Mg2CdZn2O5 (I-4m2)

This crystal was built from Mg2CdZn2S5 (I-4m2; itself a constructed crystal) by replacing S by O.

How was it computed?
Our DFT code relaxed the cell in r2SCAN, with our DFT code's soft PAW datasets, plane waves to 500 eV, Gaussian smearing of 0.02 eV. A copy was also relaxed with the hybrid HSE06 (our DFT code) and PBEsol (our DFT code).

Computing times, on virtual CPUs of a shared AMD EPYC server
Method | k-points | One run
r2SCAN (our DFT code) | 7×7×7 | 82 s on 1 CPU
PBEsol (our DFT code) | 7×7×7 | 40 s on 1 CPU
r2SCAN+D3(BJ) (our DFT code) | 7×7×7 | 2.1 min on 1 CPU
MS-PBEl (VASP) | 7×7×7 | not given
HSE06 (our DFT code) | 5×5×5 | 95 s on 2 CPUs
HISS (our DFT code) | 5×5×5 | 87 s on 2 CPUs
One run is the wall time to compute the 10-atom cell from scratch, at fixed geometry with those k-points, plus any analysis of its bands, orbitals and charges, which differs between methods. Semilocal runs correct the energies, forces and stresses of HSE06 (our DFT code) and HISS (our DFT code) for a coarse k-mesh, and a single run's time leaves them out.

The HSE06 k-mesh is coarse, which can put its gap about 0.05 eV off.

Where are the atoms?
The crystal is tetragonal (I-4m2). Its primitive cell in JSON:
{"lattice_angstrom": [[0.0, -3.2897, 0.0], [-3.2897, 0.0, 0.0], [1.6449, -1.6449, -11.6428]], "species": ["Mg", "Mg", "O", "O", "O", "O", "O", "Zn", "Zn", "Cd"], "fractional": [[0.3914, 0.6086, 0.2171], [0.6086, 0.3914, 0.7829], [0.25, 0.25, 0.5], [0.0619, 0.4381, 0.8763], [0.4381, 0.0619, 0.1237], [0.6553, 0.8447, 0.6895], [0.8447, 0.6553, 0.3105], [0.2028, 0.7972, 0.5945], [0.7972, 0.2028, 0.4055], [0.0, 0.0, 0.0]]}

What is known of its stability?
At 0 K, r2SCAN finds no imaginary vibration at the zone centre.

What does the calculation predict?
Band gap (eV): r2SCAN gives 1.56, HSE06 gives 2.75, PBEsol gives 1.06
Formation energy (eV/atom): r2SCAN gives −2.010, HSE06 gives −1.880, PBEsol gives −1.835
Volume per atom (Å³): r2SCAN gives 12.60, HSE06 gives 12.66, PBEsol gives 12.59
Mean static permittivity: r2SCAN gives 7.8

In r2SCAN the gap is direct; the valence edge is mainly O p and Zn d; the conduction edge is mainly Cd s, O s and Mg s. The hybrid HISS in our DFT code disagrees on the band gap, giving 3.64 eV.